Relaxed crystal structures

DyMoB4 (Pbam), relaxed in r2SCAN:
{"group": "Pbam", "cell": {"a": 6.015, "b": 11.621, "c": 3.619}, "sites": [["Dy", "4g", 0.1272, 0.1495, 0], ["Mo", "4g", 0.1287, 0.4169, 0], ["B", "4h", 0.0241, 0.6934, 0.5], ["B", "4h", 0.114, 0.5475, 0.5], ["B", "4h", 0.1337, 0.9682, 0.5], ["B", "4h", 0.2139, 0.814, 0.5]]}

DyCrB4 (Pbam), relaxed in r2SCAN:
{"group": "Pbam", "cell": {"a": 5.934, "b": 11.474, "c": 3.453}, "sites": [["Dy", "4g", 0.124, 0.1512, 0], ["Cr", "4g", 0.1263, 0.4173, 0], ["B", "4h", 0.0251, 0.6911, 0.5], ["B", "4h", 0.1131, 0.5465, 0.5], ["B", "4h", 0.1375, 0.9678, 0.5], ["B", "4h", 0.2177, 0.8154, 0.5]]}

YbAlB4 (Pbam), relaxed in r2SCAN:
{"group": "Pbam", "cell": {"a": 5.944, "b": 11.508, "c": 3.472}, "sites": [["Yb", "4g", 0.129, 0.1504, 0], ["Al", "4g", 0.1398, 0.409, 0], ["B", "4h", 0.0263, 0.693, 0.5], ["B", "4h", 0.1143, 0.5472, 0.5], ["B", "4h", 0.1327, 0.9692, 0.5], ["B", "4h", 0.2085, 0.8122, 0.5]]}

MgMnB4 (Pbam), relaxed in r2SCAN:
{"group": "Pbam", "cell": {"a": 5.821, "b": 11.185, "c": 3.203}, "sites": [["Mg", "4g", 0.124, 0.1513, 0], ["Mn", "4g", 0.133, 0.4138, 0], ["B", "4h", 0.021, 0.6946, 0.5], ["B", "4h", 0.1155, 0.5493, 0.5], ["B", "4h", 0.1338, 0.9697, 0.5], ["B", "4h", 0.21, 0.8147, 0.5]]}

ThVB4 (Pbam), relaxed in r2SCAN:
{"group": "Pbam", "cell": {"a": 6.08, "b": 11.77, "c": 3.698}, "sites": [["Th", "4g", 0.1232, 0.1511, 0], ["V", "4g", 0.1241, 0.4184, 0], ["B", "4h", 0.0245, 0.6886, 0.5], ["B", "4h", 0.1107, 0.545, 0.5], ["B", "4h", 0.1415, 0.9672, 0.5], ["B", "4h", 0.222, 0.8172, 0.5]]}

TcCdB4 (Pbam), relaxed in r2SCAN:
{"group": "Pbam", "cell": {"a": 5.961, "b": 11.399, "c": 3.548}, "sites": [["Cd", "4g", 0.118, 0.1537, 0], ["Tc", "4g", 0.1314, 0.4161, 0], ["B", "4h", 0.0153, 0.6956, 0.5], ["B", "4h", 0.1133, 0.5496, 0.5], ["B", "4h", 0.1332, 0.9691, 0.5], ["B", "4h", 0.2074, 0.8153, 0.5]]}

DyWB4 (Pbam), relaxed in r2SCAN:
{"group": "Pbam", "cell": {"a": 6.021, "b": 11.635, "c": 3.617}, "sites": [["Dy", "4g", 0.1272, 0.1494, 0], ["W", "4g", 0.1299, 0.416, 0], ["B", "4h", 0.024, 0.6931, 0.5], ["B", "4h", 0.1137, 0.5473, 0.5], ["B", "4h", 0.1339, 0.9681, 0.5], ["B", "4h", 0.2137, 0.8138, 0.5]]}

MgTcB4 (Pbam), relaxed in r2SCAN:
{"group": "Pbam", "cell": {"a": 5.889, "b": 11.282, "c": 3.433}, "sites": [["Mg", "4g", 0.1237, 0.151, 0], ["Tc", "4g", 0.1326, 0.4159, 0], ["B", "4h", 0.0154, 0.6973, 0.5], ["B", "4h", 0.1162, 0.5507, 0.5], ["B", "4h", 0.1307, 0.9692, 0.5], ["B", "4h", 0.2051, 0.8141, 0.5]]}
